Relaxed surfaces of CsTa14Si14N35 (P-6)

Miller indices refer to the conventional cell with roughly a = 7.8 Å, c = 15.8 Å. A slab's termination, or an adsorbate's site, needn't be the most stable one. Unless it was free, the lattice is the bulk crystal's, which may come from another functional.

A (0001) slab (2 Cs, 70 N, 28 Si and 28 Ta atoms, net moment 7.2 μB), relaxed in r2SCAN:
128
Lattice="7.7895 0 0 0 13.4918 0 0 0 32.2427" pbc="T T F"
Cs 7.786 13.489 8.488
N 1.661 0.319 11.19
N 6.685 1.275 11.19
N 3.896 2.245 11.194
N 1.111 3.204 11.197
N 6.12 4.172 11.194
N 3.336 5.137 11.196
N 0.554 6.102 11.197
N 5.562 7.067 11.196
N 2.78 8.033 11.198
N 7.788 8.998 11.197
N 5.008 9.963 11.197
N 2.223 10.929 11.201
N 7.238 11.898 11.192
N 4.458 12.852 11.198
Si 3.344 0.646 11.716
Si 0.561 1.617 11.745
Si 5.561 2.577 11.71
Si 2.784 3.537 11.705
Si 7.787 4.501 11.702
Si 5.005 5.462 11.696
Si 2.224 6.425 11.697
Si 7.231 7.386 11.697
Si 4.45 8.35 11.698
Si 1.668 9.311 11.706
Si 6.675 10.271 11.711
Si 3.897 11.24 11.713
Si 1.121 12.199 11.748
Si 6.113 13.169 11.748
N 3.334 0.639 13.432
N 0.556 1.6 13.447
N 5.568 2.562 13.427
N 2.781 3.528 13.426
N 0 4.492 13.425
N 5.008 5.458 13.421
N 2.225 6.424 13.422
N 7.233 7.39 13.423
N 4.451 8.356 13.423
N 1.669 9.322 13.428
N 6.679 10.29 13.429
N 3.895 11.249 13.432
N 1.111 12.212 13.449
N 6.124 13.172 13.449
Ta 0 0 14.711
Ta 5.005 0.965 14.699
Ta 2.228 1.927 14.698
Ta 7.232 2.891 14.694
Ta 4.452 3.852 14.683
Ta 1.669 4.817 14.682
Ta 6.677 5.781 14.679
Ta 3.895 6.746 14.676
Ta 1.112 7.711 14.681
Ta 6.121 8.676 14.682
Ta 3.339 9.639 14.686
Ta 0.556 10.6 14.697
Ta 5.563 11.564 14.699
Ta 2.784 12.529 14.701
N 3.339 0.643 16.13
N 0.557 1.607 16.131
N 5.564 2.57 16.123
N 2.782 3.533 16.119
N 0 4.497 16.116
N 5.008 5.461 16.11
N 2.225 6.425 16.11
N 7.233 7.389 16.112
N 4.452 8.353 16.111
N 1.669 9.316 16.12
N 6.677 10.279 16.124
N 3.895 11.243 16.126
N 1.113 12.207 16.133
N 6.12 13.171 16.133
Ta 4.451 3.854 17.546
Ta 1.669 4.818 17.544
Ta 6.679 5.783 17.542
Ta 3.895 6.746 17.531
Ta 1.11 7.711 17.544
Ta 6.123 8.673 17.545
Ta 3.337 9.637 17.548
Ta 0 0 17.566
Ta 5.007 0.965 17.562
Ta 2.226 1.93 17.56
Ta 7.234 2.893 17.556
Ta 0.557 10.598 17.56
Ta 5.564 11.563 17.561
Ta 2.782 12.527 17.563
N 3.338 0.644 18.82
N 0.557 1.61 18.82
N 5.564 2.576 18.815
N 2.784 3.544 18.814
N 0 4.503 18.81
N 5.006 5.466 18.793
N 2.229 6.426 18.794
N 7.229 7.385 18.811
N 4.45 8.346 18.796
N 1.674 9.307 18.815
N 6.675 10.274 18.817
N 3.895 11.238 18.818
N 1.113 12.204 18.822
N 6.119 13.17 18.821
Si 3.336 0.64 20.545
Si 0.555 1.604 20.544
Si 5.563 2.565 20.537
Si 2.78 3.525 20.532
Si 0.002 4.494 20.529
Si 5.016 5.453 20.495
Si 2.218 6.423 20.495
Si 7.239 7.392 20.526
Si 4.456 8.363 20.497
Si 1.667 9.323 20.533
Si 6.678 10.283 20.538
Si 3.893 11.246 20.54
Si 1.111 12.208 20.547
Si 6.118 13.171 20.546
N 1.668 0.321 21.047
N 6.675 1.287 21.045
N 3.894 2.253 21.046
N 1.114 3.217 21.046
N 6.117 4.184 21.042
N 0.563 6.106 21.044
N 0.001 8.991 21.048
N 5.005 9.95 21.046
N 2.225 10.918 21.048
N 7.231 11.883 21.047
N 4.449 12.848 21.046
N 3.343 5.152 21.051
N 5.556 7.065 21.052
N 2.79 8.021 21.053
Cs 3.892 6.743 23.754

A (0001) slab (1 Cs, 35 N, 14 Si and 14 Ta atoms, net moment 3.7 μB), relaxed in r2SCAN with the first 21 atoms held:
64
Lattice="7.7895 0 0 -3.8948 6.7459 0 0 0 29.243" pbc="T T F"
N 3.338 0.643 13.122
N 0.557 1.607 13.122
N 5.563 2.569 13.122
N 2.783 3.533 13.122
N 0 4.497 13.122
N -2.782 5.46 13.122
N 2.225 6.425 13.122
Ta 0 0 14.548
Ta 5.006 0.965 14.553
Ta 2.227 1.928 14.553
Ta -0.557 2.892 14.553
Ta 4.451 3.853 14.553
Ta 1.669 4.818 14.553
Ta -1.112 5.782 14.553
N 3.335 0.641 15.817
N 0.556 1.605 15.807
N 5.567 2.568 15.817
N 2.783 3.537 15.817
N 0 4.497 15.814
N -2.783 5.462 15.807
N 2.227 6.425 15.807
N 1.669 0.321 8.221
N 6.677 1.285 8.221
N 3.895 2.249 8.221
N 1.113 3.212 8.221
N -1.669 4.176 8.221
N 3.338 5.14 8.221
N 0.556 6.103 8.221
Si 3.338 0.642 8.7
Si 0.556 1.606 8.7
Si 5.564 2.57 8.7
Si 2.782 3.534 8.7
Si 0 4.497 8.7
Si -2.782 5.461 8.7
Si 2.226 6.425 8.7
N 3.338 0.642 10.438
N 0.557 1.606 10.438
N 5.564 2.57 10.438
N 2.782 3.534 10.438
N 0 4.497 10.438
N -2.782 5.461 10.438
N 2.225 6.425 10.438
Ta 0 0 11.688
Ta 5.007 0.964 11.689
Ta 2.226 1.927 11.689
Ta -0.556 2.891 11.688
Ta 4.451 3.854 11.689
Ta 1.669 4.819 11.688
Ta -1.113 5.782 11.688
Si 3.343 0.645 17.524
Si 0.56 1.617 17.497
Si 5.56 2.573 17.524
Si 2.782 3.528 17.524
Si 0 4.497 17.523
Si -2.774 5.452 17.497
Si 2.214 6.422 17.497
N 1.659 0.319 18.07
N 6.683 1.278 18.07
N 3.895 2.249 18.064
N 1.112 3.209 18.063
N -1.672 4.179 18.063
N 3.341 5.149 18.07
N 0.56 6.104 18.063
Cs 0 0 20.668

A (10-10) slab (2 Cs, 70 N, 28 Si and 28 Ta atoms, net moment 5.8 μB), relaxed in r2SCAN with the first 50 atoms held:
128
Lattice="7.7895 0 0 0 15.8627 0 0 0 29.5462" pbc="T T F"
N 2.225 0 12.364
N 2.227 2.686 12.363
Si 2.22 4.397 12.365
Si 2.22 11.465 12.365
N 2.227 13.177 12.363
N 0.559 4.922 12.685
N 0.559 10.941 12.685
Ta 6.678 1.431 13.006
Ta 6.678 14.432 13.006
N 5.008 0 13.329
N 5.006 2.686 13.326
Si 5.011 4.397 13.332
Si 5.011 11.465 13.332
N 5.006 13.177 13.326
N 3.34 4.932 13.643
N 3.34 10.931 13.643
Ta 1.669 1.431 13.971
Ta 1.669 14.432 13.971
N 0 0 14.291
N 0 2.692 14.291
Si 0 4.415 14.291
Si 0 11.448 14.291
N 0 13.17 14.291
N 6.118 4.922 14.61
N 6.118 10.941 14.61
Ta 4.451 1.432 14.936
Ta 4.451 14.431 14.936
N 2.783 0 15.255
N 2.783 2.695 15.251
Si 2.782 4.416 15.258
Si 2.782 11.447 15.258
N 2.783 13.168 15.251
N 1.112 4.922 15.579
N 1.112 10.941 15.579
Ta 7.233 1.431 15.897
Ta 7.233 14.432 15.897
N 5.563 0 16.219
N 5.567 2.695 16.221
Si 5.562 4.416 16.217
Si 5.562 11.447 16.217
N 5.567 13.168 16.221
N 3.895 4.924 16.54
N 3.895 10.938 16.54
Ta 2.227 1.432 16.86
Ta 2.227 14.431 16.86
N 0.557 0 17.182
N 0.556 2.686 17.184
Si 0.558 4.397 17.177
Si 0.558 11.465 17.177
N 0.556 13.177 17.184
Ta 0.471 1.419 8.236
Ta 0.471 14.443 8.236
N 6.771 2.715 8.299
N 6.771 13.147 8.299
N 6.848 0 8.6
Si 6.536 4.27 8.853
Si 6.536 11.593 8.853
N 5.11 5.052 8.993
N 5.11 10.811 8.993
Ta 3.302 1.409 9.191
N 1.752 2.736 9.212
N 1.752 13.127 9.212
Ta 3.302 14.453 9.191
N 1.704 0 9.419
Si 1.685 4.471 9.485
Si 1.685 11.392 9.485
N 0.015 4.898 9.868
N 0.015 10.964 9.868
Ta 6.172 1.435 10.067
Ta 6.172 14.428 10.067
N 4.471 2.677 10.311
N 4.471 13.186 10.311
N 4.517 0 10.364
Si 4.455 4.438 10.413
Cs 5.857 7.931 10.377
Si 4.455 11.424 10.413
N 2.792 4.892 10.783
N 2.792 10.971 10.783
Ta 1.135 1.436 11.056
Ta 1.135 14.427 11.056
N 7.252 0 11.397
N 7.245 2.674 11.378
N 7.245 13.188 11.378
Si 7.228 4.399 11.471
Si 7.228 11.464 11.471
N 5.561 4.89 11.754
N 5.561 10.972 11.754
Ta 3.916 1.432 12.009
Ta 3.916 14.431 12.009
N 6.673 4.86 17.464
N 6.673 11.003 17.464
Ta 5.023 1.432 17.878
Ta 5.023 14.43 17.878
N 3.362 0 18.134
Si 3.318 4.434 18.1
Si 3.318 11.428 18.1
N 3.357 2.656 18.18
N 3.357 13.207 18.18
N 1.68 4.889 18.392
N 1.68 10.974 18.392
Ta 0.104 1.466 18.872
Ta 0.104 14.397 18.872
Si 6.187 4.471 19.133
Si 6.187 11.392 19.133
N 6.185 0 19.228
N 6.161 2.66 19.223
N 6.161 13.202 19.223
N 4.477 4.902 19.341
N 4.477 10.96 19.341
Ta 2.744 1.474 19.833
Ta 2.744 14.388 19.833
N 1.251 0 19.865
N 1.157 2.705 20.039
N 1.157 13.158 20.039
Si 1.052 4.493 20.085
Si 1.052 11.37 20.085
N 7.27 5.032 20.238
N 7.27 10.83 20.238
Ta 5.348 1.54 20.716
Si 3.616 4.398 20.742
Si 3.616 11.464 20.742
Ta 5.348 14.323 20.716
N 4.052 0 20.93
Cs 0.621 7.931 20.969
N 2.227 5.113 21.141
N 2.227 10.75 21.141
N 4.003 2.806 21.153
N 4.003 13.057 21.153

A (10-10) slab (3 Cs, 105 N, 42 Si and 42 Ta atoms, net moment 9.6 μB), relaxed in r2SCAN with the first 46 atoms held:
192
Lattice="7.7895 0 0 0 15.8627 0 0 0 36.2921" pbc="T T F"
Ta 7.233 1.431 15.897
Ta 7.233 14.432 15.897
N 5.563 0 16.219
N 5.567 2.695 16.221
Si 5.562 4.416 16.217
Si 5.562 11.447 16.217
N 5.567 13.168 16.221
N 3.895 4.924 16.54
N 3.895 10.938 16.54
Ta 2.227 1.432 16.86
Ta 2.227 14.431 16.86
N 0.557 0 17.182
N 0.556 2.686 17.184
Si 0.558 4.397 17.177
Si 0.558 11.465 17.177
N 0.556 13.177 17.184
N 6.681 4.932 17.508
N 6.681 10.931 17.508
Ta 5.006 1.432 17.824
Ta 5.006 14.431 17.824
N 3.338 0 18.145
N 3.335 2.695 18.147
Si 3.341 4.416 18.145
Si 3.341 11.447 18.145
N 3.335 13.168 18.147
N 1.663 4.932 18.469
N 1.663 10.931 18.469
Ta 0 1.427 18.789
Cs 0 7.931 18.789
Ta 0 14.436 18.789
N 6.119 0 19.11
N 6.122 2.686 19.109
Si 6.115 4.397 19.111
Si 6.115 11.465 19.111
N 6.122 13.177 19.109
N 4.454 4.922 19.431
N 4.454 10.941 19.431
Ta 2.783 1.431 19.752
Ta 2.783 14.432 19.752
N 1.113 0 20.075
N 1.112 2.686 20.072
Si 1.116 4.397 20.077
Si 1.116 11.465 20.077
N 1.112 13.177 20.072
N 7.235 4.932 20.388
N 7.235 10.931 20.388
Ta 0.501 1.424 8.212
Ta 0.501 14.438 8.212
N 6.804 2.732 8.294
N 6.804 13.13 8.294
N 6.876 0 8.563
Si 6.57 4.277 8.879
Si 6.57 11.586 8.879
N 5.15 5.07 9.027
N 5.15 10.792 9.027
Ta 3.326 1.417 9.164
N 1.777 2.748 9.206
N 1.777 13.115 9.206
Ta 3.326 14.446 9.164
N 1.73 0 9.384
Si 1.715 4.48 9.517
Si 1.715 11.383 9.517
N 0.046 4.91 9.902
N 0.046 10.953 9.902
Ta 6.193 1.439 10.034
Ta 6.193 14.424 10.034
N 4.537 0 10.324
N 4.493 2.685 10.292
Cs 5.903 7.931 10.317
N 4.493 13.177 10.292
Si 4.482 4.445 10.437
Si 4.482 11.418 10.437
N 2.82 4.906 10.82
N 2.82 10.956 10.82
Ta 1.157 1.439 11.02
Ta 1.157 14.424 11.02
N 7.272 0 11.355
N 7.265 2.681 11.354
N 7.265 13.182 11.354
Si 7.25 4.402 11.5
Si 7.25 11.461 11.5
N 5.581 4.895 11.795
N 5.581 10.967 11.795
Ta 3.933 1.431 11.98
Ta 3.933 14.432 11.98
N 2.249 0 12.319
N 2.253 2.682 12.321
N 2.253 13.18 12.321
Si 2.25 4.405 12.406
Si 2.25 11.457 12.406
N 0.582 4.905 12.737
N 0.582 10.958 12.737
Ta 6.697 1.427 12.952
Ta 6.697 14.435 12.952
N 5.014 0 13.278
N 5.018 2.674 13.305
N 5.018 13.188 13.305
Si 5.013 4.396 13.37
Si 5.013 11.467 13.37
N 3.35 4.9 13.68
N 3.35 10.963 13.68
Ta 1.685 1.43 13.925
Ta 1.685 14.433 13.925
N 0.012 0 14.26
N 0.006 2.678 14.282
Si 0.007 4.399 14.326
Si 0.007 11.463 14.326
N 0.006 13.185 14.282
N 6.132 4.908 14.633
N 6.132 10.955 14.633
Ta 4.454 1.429 14.903
Ta 4.454 14.434 14.903
N 2.787 0 15.229
N 2.779 2.681 15.252
Si 2.785 4.407 15.274
Si 2.785 11.456 15.274
N 2.779 13.181 15.252
N 1.118 4.911 15.594
N 1.118 10.951 15.594
Ta 5.568 1.422 20.724
Ta 5.568 14.44 20.724
N 3.904 0 21.048
N 3.897 2.669 21.047
Si 3.897 4.403 21.03
Si 3.897 11.46 21.03
N 3.897 13.193 21.047
N 2.229 4.887 21.339
N 2.229 10.975 21.339
Ta 0.576 1.42 21.703
Ta 0.576 14.442 21.703
N 6.697 0 22.027
N 6.687 2.664 22.012
Si 6.674 4.399 21.986
Si 6.674 11.464 21.986
N 6.687 13.199 22.012
N 5.01 4.873 22.291
N 5.01 10.99 22.291
Ta 3.359 1.417 22.674
Ta 3.359 14.445 22.674
Si 1.685 4.39 22.949
Si 1.685 11.473 22.949
N 1.698 0 23.027
N 1.679 2.65 23.005
N 1.679 13.212 23.005
N 0.019 4.873 23.227
N 0.019 10.989 23.227
Ta 6.153 1.416 23.652
Ta 6.153 14.447 23.652
Si 4.457 4.405 23.912
Si 4.457 11.458 23.912
N 4.493 0 23.96
N 4.446 2.643 23.964
N 4.446 13.219 23.964
N 2.788 4.857 24.189
N 2.788 11.006 24.189
Ta 1.15 1.424 24.66
Ta 1.15 14.439 24.66
Si 7.234 4.423 24.817
Si 7.234 11.44 24.817
N 7.28 0 24.92
N 7.273 2.654 24.946
N 7.273 13.208 24.946
N 5.597 4.892 25.103
N 5.597 10.97 25.103
Ta 4.019 1.463 25.654
Ta 4.019 14.4 25.654
Si 2.31 4.469 25.872
Si 2.31 11.393 25.872
N 2.313 0 26.017
N 2.287 2.665 25.996
N 2.287 13.197 25.996
N 0.601 4.908 26.057
N 0.601 10.955 26.057
Ta 6.654 1.48 26.609
Ta 6.654 14.383 26.609
N 5.169 0 26.653
N 5.075 2.722 26.8
Si 4.969 4.509 26.812
Si 4.969 11.353 26.812
N 5.075 13.14 26.8
N 3.4 5.06 26.953
N 3.4 10.803 26.953
Ta 1.467 1.546 27.493
Si 7.531 4.412 27.466
Si 7.531 11.45 27.466
Ta 1.467 14.317 27.493
N 0.178 0 27.716
Cs 4.511 7.931 27.798
N 0.133 2.83 27.913
N 6.147 5.142 27.856
N 6.147 10.72 27.856
N 0.133 13.032 27.913

A (11-20) slab (3 Cs, 105 N, 42 Si and 42 Ta atoms, net moment 10.9 μB), relaxed in r2SCAN with the first 82 atoms held:
192
Lattice="13.4918 0 0 0 15.8627 0 0 0 28.6192" pbc="T T F"
N 2.569 0 12.085
Ta 11.563 1.431 12.085
N 2.568 2.695 12.088
Si 2.571 4.416 12.083
N 7.066 4.932 12.079
N 7.066 10.931 12.079
Si 2.571 11.447 12.083
N 2.568 13.168 12.088
Ta 11.563 14.432 12.085
N 13.171 0 12.64
Ta 8.674 1.432 12.643
N 13.171 2.686 12.643
Si 13.17 4.397 12.636
N 4.178 4.922 12.64
N 4.178 10.941 12.64
Si 13.17 11.465 12.636
N 13.171 13.177 12.643
Ta 8.674 14.431 12.643
N 10.279 0 13.199
Ta 5.782 1.431 13.199
N 10.283 2.695 13.199
Si 10.277 4.416 13.198
N 1.28 4.932 13.202
N 1.28 10.931 13.202
Si 10.277 11.447 13.198
N 10.283 13.168 13.199
Ta 5.782 14.432 13.199
N 7.389 0 13.754
Ta 2.892 1.431 13.754
N 7.387 2.695 13.751
Si 7.39 4.416 13.757
N 11.892 4.932 13.756
N 11.892 10.931 13.756
Si 7.39 11.447 13.757
N 7.387 13.168 13.751
Ta 2.892 14.432 13.754
N 4.497 0 14.311
Ta 0 1.427 14.311
N 4.497 2.692 14.311
Si 4.497 4.415 14.311
N 8.995 4.924 14.311
Cs 0 7.931 14.311
N 8.995 10.938 14.311
Si 4.497 11.448 14.311
N 4.497 13.17 14.311
Ta 0 14.436 14.311
N 1.607 0 14.868
Ta 10.599 1.432 14.867
N 1.605 2.686 14.867
Si 1.611 4.397 14.869
N 6.104 4.922 14.87
N 6.104 10.941 14.87
Si 1.611 11.465 14.869
N 1.605 13.177 14.867
Ta 10.599 14.431 14.867
N 12.206 0 15.424
Ta 7.711 1.432 15.422
N 12.208 2.686 15.422
Si 12.203 4.397 15.427
N 3.21 4.922 15.423
N 3.21 10.941 15.423
Si 12.203 11.465 15.427
N 12.208 13.177 15.422
Ta 7.711 14.431 15.422
N 9.315 0 15.979
Ta 4.818 1.431 15.98
N 9.314 2.695 15.983
Si 9.317 4.416 15.978
N 0.32 4.932 15.973
N 0.32 10.931 15.973
Si 9.317 11.447 15.978
N 9.314 13.168 15.983
Ta 4.818 14.432 15.98
N 6.425 0 16.535
Ta 1.928 1.432 16.538
N 6.425 2.686 16.538
Si 6.424 4.397 16.531
N 10.924 4.922 16.534
N 10.924 10.941 16.534
Si 6.424 11.465 16.531
N 6.425 13.177 16.538
Ta 1.928 14.431 16.538
Ta 4.893 1.411 8.248
Ta 4.893 14.451 8.248
N 6.365 2.701 8.524
N 6.365 13.162 8.524
N 6.244 0 8.815
Ta 1.93 1.398 8.784
Ta 1.93 14.465 8.784
N 3.477 2.724 9.026
N 3.477 13.139 9.026
Si 6.52 4.257 9.097
Si 6.52 11.606 9.097
N 3.515 0 9.241
Si 3.519 4.452 9.304
Si 3.519 11.41 9.304
Ta 12.535 1.404 9.355
N 7.914 5.041 9.424
N 7.914 10.821 9.424
Ta 12.535 14.459 9.355
N 0.586 2.744 9.57
N 0.586 13.119 9.57
N 0.636 0 9.833
Si 0.634 4.482 9.85
Si 0.634 11.381 9.85
Ta 9.675 1.414 9.937
N 5.112 4.89 9.913
N 5.112 10.973 9.913
Ta 9.675 14.449 9.937
N 11.204 2.754 10.142
N 11.204 13.109 10.142
N 11.234 0 10.4
Ta 6.714 1.433 10.368
Si 11.238 4.497 10.412
N 2.244 4.89 10.44
N 2.244 10.972 10.44
Si 11.238 11.366 10.412
Ta 6.714 14.43 10.368
Cs 7.023 7.931 10.632
N 8.305 0 10.912
Ta 3.844 1.44 10.941
N 8.358 2.683 10.856
Si 8.357 4.444 10.933
Si 8.357 11.418 10.933
N 8.358 13.179 10.856
Ta 3.844 14.423 10.941
N 12.857 4.897 11.001
N 12.857 10.965 11.001
N 5.444 0 11.52
Ta 0.965 1.443 11.516
N 5.459 2.68 11.501
N 9.954 4.904 11.542
N 9.954 10.958 11.542
N 5.459 13.183 11.501
Ta 0.965 14.42 11.516
Si 5.462 4.405 11.588
Si 5.462 11.458 11.588
N 8.018 4.878 17.012
N 8.018 10.985 17.012
N 3.529 0 17.069
Ta 12.465 1.444 17.149
N 3.531 2.648 17.133
Si 3.556 4.424 17.055
Si 3.556 11.438 17.055
N 3.531 13.215 17.133
Ta 12.465 14.419 17.149
N 5.128 4.884 17.56
N 5.128 10.979 17.56
N 0.58 0 17.715
N 0.609 2.659 17.732
Si 0.572 4.469 17.691
Si 0.572 11.393 17.691
N 0.609 13.204 17.732
Ta 9.67 1.512 17.799
Ta 9.67 14.351 17.799
N 11.173 0 17.981
N 2.234 4.901 18.114
N 2.234 10.962 18.114
N 11.233 2.667 18.2
Si 11.308 4.453 18.233
Si 11.308 11.409 18.233
N 11.233 13.196 18.2
Ta 6.721 1.516 18.38
Ta 6.721 14.346 18.38
N 8.292 0 18.521
N 8.317 2.674 18.733
N 12.832 4.965 18.653
N 12.832 10.898 18.653
N 8.317 13.189 18.733
Si 8.291 4.47 18.751
Si 8.291 11.393 18.751
Ta 3.886 1.467 18.865
Ta 3.886 14.396 18.865
N 5.374 0 19.107
N 9.917 4.887 19.157
N 9.917 10.976 19.157
Ta 1.188 1.546 19.332
N 5.437 2.714 19.286
Si 5.512 4.522 19.326
Si 5.512 11.341 19.326
N 5.437 13.149 19.286
Ta 1.188 14.316 19.332
Si 2.885 4.414 19.632
Si 2.885 11.448 19.632
N 2.441 0 19.724
N 7.043 5.063 19.654
N 7.043 10.799 19.654
N 2.461 2.806 19.959
N 2.461 13.057 19.959
N 4.203 5.129 20.213
N 4.203 10.733 20.213
Cs 6.092 7.931 20.637

A (10-11) slab (3 Cs, 105 N, 42 Si and 42 Ta atoms, net moment 9.3 μB), relaxed in r2SCAN with the first 74 atoms held:
192
Lattice="7.7895 0 0 3.8948 17.2375 0 0 0 38.0554" pbc="T T F"
Ta 3.895 13.27 15.491
N 10.576 16.997 15.685
N 7.79 8.6 15.948
Ta 9.458 9.886 16.147
N 5.008 11.454 16.116
Si 7.235 16.273 16.069
Si 2.782 6.635 16.163
N 8.901 6.044 16.261
N 10.017 14.303 16.279
Ta 6.678 12.897 16.379
N 5.557 16.621 16.568
N 2.783 8.222 16.831
Si 10.01 15.878 16.95
Si 5.562 6.26 17.046
Ta 4.451 9.508 17.035
N 7.79 11.077 17.002
N 3.895 5.666 17.144
N 5.006 13.927 17.165
Ta 9.458 12.52 17.267
N 8.349 16.236 17.45
N 5.567 7.842 17.723
Si 5.011 15.5 17.84
Si 8.348 5.901 17.937
Ta 7.233 9.132 17.919
N 2.783 10.7 17.889
Cs 7.79 2.019 18.037
N 6.681 5.28 18.032
N 7.79 13.555 18.056
Ta 4.451 12.143 18.155
N 11.13 15.87 18.335
N 8.345 7.474 18.613
Si 7.79 15.14 18.73
Si 3.341 5.505 18.82
Ta 2.227 8.755 18.806
N 5.563 10.323 18.776
N 1.663 4.904 18.916
N 10.572 13.182 18.94
Ta 7.233 11.766 19.039
N 6.118 15.482 19.222
N 3.335 7.088 19.496
Si 10.571 14.763 19.619
Si 6.115 5.145 19.716
Ta 5.006 8.378 19.692
N 8.347 9.946 19.662
N 4.454 4.537 19.805
N 5.567 12.802 19.832
Ta 10.017 11.39 19.926
N 8.901 15.103 20.113
N 6.122 6.72 20.385
N 3.338 9.569 20.549
Si 5.562 14.388 20.502
Si 1.116 4.766 20.606
Ta 7.79 8.005 20.582
N 7.235 4.153 20.683
N 8.345 12.417 20.715
Ta 5.006 11.012 20.813
N 3.895 14.729 20.998
N 8.901 6.344 21.271
N 6.119 9.192 21.436
Si 8.348 13.994 21.379
Si 3.895 4.375 21.482
Ta 2.783 7.624 21.467
N 2.224 3.783 21.577
N 3.335 12.048 21.605
Ta 7.79 10.63 21.699
N 6.681 14.357 21.893
N 3.895 5.96 22.156
N 8.903 8.814 22.324
Si 3.341 13.633 22.276
Si 6.677 3.995 22.371
Ta 5.564 7.246 22.355
N 5.007 3.404 22.468
N 6.122 11.663 22.487
Ta 2.783 10.257 22.587
N 7.335 9.255 8.388
Si 8.779 9.978 8.561
N 9.021 11.635 8.654
Si 3.928 9.558 9.083
Ta 10.491 12.868 9.079
N 2.263 9.03 9.274
N 3.996 11.281 9.478
Si 6.701 9.209 9.93
Ta 5.545 12.501 9.97
N 9.089 14.048 9.967
N 5.03 8.666 10.123
Ta 10.509 15.494 10.186
N 6.708 10.903 10.515
N 3.945 13.73 10.721
Ta 8.409 12.149 10.76
N 9.015 16.675 10.754
Si 9.46 8.848 10.924
N 7.797 8.294 11.024
Ta 5.542 15.117 11.057
N 9.483 10.494 11.49
N 6.752 13.37 11.591
N 3.989 16.332 11.615
Ta 3.372 11.773 11.667
Si 4.468 8.509 11.77
Si 4.878 0.644 11.88
N 2.799 7.905 11.885
Ta 8.407 14.81 11.877
N 3.438 1.309 12.301
N 4.467 10.121 12.38
N 9.487 12.973 12.538
Si 7.808 0.565 12.556
Ta 6.149 11.408 12.555
N 6.706 15.859 12.599
Si 7.233 8.142 12.658
Cs 2.222 4.081 12.781
N 5.569 7.545 12.753
Ta 3.37 14.425 12.787
N 6.144 0.828 13.062
N 7.236 9.745 13.288
Si 2.799 0.194 13.396
Ta 8.913 11.038 13.447
N 4.464 12.596 13.431
Si 2.227 7.789 13.547
N 8.357 7.161 13.628
N 9.481 15.451 13.579
Ta 6.146 14.048 13.672
N 1.13 0.479 13.929
N 2.225 9.372 14.178
Ta 3.904 10.654 14.345
N 7.229 12.227 14.309
Si 9.451 17.001 14.346
Si 5.012 7.395 14.413
N 3.338 6.78 14.493
N 4.463 15.062 14.474
Ta 8.91 13.671 14.566
N 3.894 0.095 14.811
N 5 8.982 15.066
Ta 6.674 10.275 15.242
N 10.018 11.842 15.209
Si 4.459 16.617 15.185
Si 7.784 7.018 15.293
N 6.122 6.416 15.38
N 7.226 14.689 15.378
N 9.46 13.963 22.757
N 6.655 5.603 23.072
Si 1.654 3.617 23.216
N 3.909 8.41 23.244
Si 6.123 13.262 23.152
N 7.806 3.078 23.289
Ta 8.365 6.86 23.27
N 8.901 11.257 23.377
Ta 5.574 9.858 23.482
N 4.449 13.585 23.636
N 1.695 5.209 23.985
Si 8.891 12.863 24.019
N 6.702 8.044 24.102
N 2.806 2.686 24.174
Si 4.519 3.158 24.166
Ta 3.362 6.454 24.185
N 3.891 10.858 24.272
Ta 8.363 9.465 24.382
N 7.234 13.19 24.501
N 4.498 4.788 24.944
Si 3.904 12.473 24.905
N 5.606 2.199 24.957
Si 7.175 2.779 25.008
N 9.494 7.663 24.988
Ta 6.229 6.037 25.091
N 6.657 10.477 25.149
Ta 3.362 9.077 25.31
N 10.027 12.828 25.354
Cs 10.467 16.521 25.363
N 0.557 1.788 25.742
Si 1.944 2.613 25.664
N 7.282 4.433 25.668
Si 6.676 12.117 25.807
Ta 8.868 5.653 25.975
N 4.524 7.232 25.991
N 9.486 10.099 26.051
N 5.004 12.43 26.227
Ta 6.238 8.733 26.252
N 7.381 6.996 26.584
Si 9.445 11.775 26.644
N 2.338 3.908 26.668
Ta 3.681 5.255 26.761
N 4.498 9.699 27.01
Ta 8.873 8.375 27.134
N 7.814 12.1 27.087
N 2.394 6.586 27.568
Si 4.523 11.41 27.624
N 7.289 9.445 27.783
Ta 3.69 8.097 27.972
N 2.817 11.738 27.958
Si 7.186 11.106 28.545
N 2.351 9.107 28.84
N 5.599 11.482 28.846
Si 9.756 10.742 29.082
N 8.373 11.224 29.725
